Relaxed surfaces of Y4C5 (Pbam)

Miller indices refer to the conventional cell with roughly a = 6.6 Å, b = 12.0 Å, c = 3.7 Å. A slab's termination, or an adsorbate's site, needn't be the most stable one. Unless it was free, the lattice is the bulk crystal's, which may come from another functional.

A (111) slab (40 C and 32 Y atoms), relaxed in r2SCAN:
72
Lattice="7.5462 0 0 1.788 12.3863 0 0 0 27.0967" pbc="T T F"
C 3.734 2.091 7.68
Y 5.112 8.587 8.104
C 4.452 2.973 8.224
Y 8.12 10.4 8.172
Y 3.324 5.255 8.304
C 2.75 7.586 8.39
Y 1.613 2.172 8.733
C 2.675 8.863 8.745
C 1.176 4.522 9.026
C 5.987 10.631 8.98
C 7.27 0.182 9.118
Y 8.05 6.864 9.214
C 6.891 1.437 9.288
Y 6.393 3.83 9.558
C 5.212 6.296 9.589
Y 4.6 0.541 9.724
Y 3.564 10.99 9.843
C 5.666 7.424 10.172
C 2.331 0.755 10.729
Y 3.353 7.733 11.066
Y 6.329 9.533 11.132
C 2.422 2.016 11.176
Y 1.606 4.395 11.398
C 8.513 6.728 11.621
Y 7.485 1.356 11.742
C 8.367 8.019 11.884
C 6.829 3.704 11.999
C 4.013 9.897 12.013
C 7.275 11.765 12.183
C 5.16 0.645 12.322
Y 6.223 6.038 12.288
Y 4.558 2.979 12.64
C 3.688 5.4 12.813
Y 1.699 10.178 12.903
Y 4.605 12.054 12.915
C 3.848 6.635 13.238
C 2.304 12.319 13.859
Y 1.547 6.9 14.181
Y 4.453 8.776 14.194
C 0.676 1.168 14.284
Y 7.352 3.589 14.457
Y 5.688 0.53 14.809
C 6.75 5.922 14.774
C 6.424 7.189 14.914
C 5.082 2.864 15.097
C 2.139 9.057 15.083
C 5.332 10.935 15.212
Y 4.425 5.211 15.355
C 5.186 12.226 15.476
Y 2.759 2.173 15.699
C 1.942 4.552 15.921
Y 7.37 9.421 15.964
Y 2.799 11.221 16.03
C 2.033 5.813 16.368
C 8.032 11.53 16.924
Y 2.588 7.964 17.253
Y 7.31 6.027 17.372
C 6.698 0.271 17.507
Y 5.517 2.738 17.539
C 5.019 5.131 17.808
Y 5.649 12.09 17.883
C 4.64 6.386 17.979
C 3.188 2.045 18.071
C 7.711 8.323 18.117
Y 2.752 4.395 18.364
C 3.478 10.091 18.352
C 3.402 11.368 18.707
Y 1.04 1.313 18.793
C 7.458 3.595 18.873
Y 5.579 8.554 18.925
Y 8.586 10.367 18.992
C 8.176 4.477 19.417

A (140) slab (40 C and 32 Y atoms), relaxed in r2SCAN with the first 25 atoms held:
72
Lattice="3.6733 0 0 0 28.9544 0 0 0 27.2654" pbc="T T F"
C 1.837 26.008 11.445
C 1.837 9.71 11.663
C 1.837 12.867 12.051
C 0 6.533 12.271
C 1.837 0.198 12.491
C 1.837 3.356 12.878
C 1.837 16.011 13.097
Y 0 14.143 13.153
Y 0 17.682 13.332
Y 1.837 7.783 13.398
Y 1.837 22.34 13.434
C 0 24.011 13.633
C 1.837 28.379 13.565
C 1.837 19.644 13.7
Y 1.837 25.683 13.831
Y 0 1.387 13.934
Y 1.837 11.285 13.867
Y 0 4.925 14.112
C 1.837 3.057 14.168
C 1.837 15.713 14.387
C 1.837 18.87 14.774
C 0 12.536 14.995
C 1.837 6.201 15.215
C 1.837 9.358 15.602
C 1.837 22.014 15.821
C 1.837 4.112 7.573
Y 0 2.306 7.852
Y 0 5.676 7.99
Y 1.837 10.281 8.066
C 0 11.955 8.269
C 1.837 7.824 8.449
Y 1.837 13.493 8.441
Y 1.837 28.208 8.549
C 1.837 3.652 8.851
C 1.837 6.813 9.309
C 0 0.556 9.455
C 1.837 23.02 10.251
C 1.837 26.578 10.25
Y 0 8.137 10.436
C 1.837 9.984 10.365
Y 1.837 1.815 10.699
Y 0 11.627 10.684
Y 1.837 16.354 10.721
C 1.837 13.577 10.924
C 1.837 21.978 10.946
C 0 18.02 10.987
Y 1.837 19.546 11.119
Y 0 24.426 11.091
Y 1.837 5.265 11.156
Y 0 27.883 11.444
Y 0 20.147 15.81
C 1.837 5.214 16.106
Y 1.837 13.818 16.097
Y 0 23.595 16.167
Y 1.837 28.524 16.169
C 0 1.11 16.31
C 1.837 26.1 16.326
Y 1.837 2.775 16.493
Y 0 7.3 16.566
Y 1.837 17.266 16.552
C 1.837 8.904 16.838
Y 0 10.888 16.846
C 1.837 21.453 17.019
C 1.837 25.021 16.961
C 0 18.513 17.806
C 1.837 12.237 17.897
C 1.837 15.328 18.362
Y 1.837 19.829 18.71
C 1.837 11.741 19.092
Y 0 13.402 19.407
Y 0 16.75 19.404
C 1.837 15.061 19.704
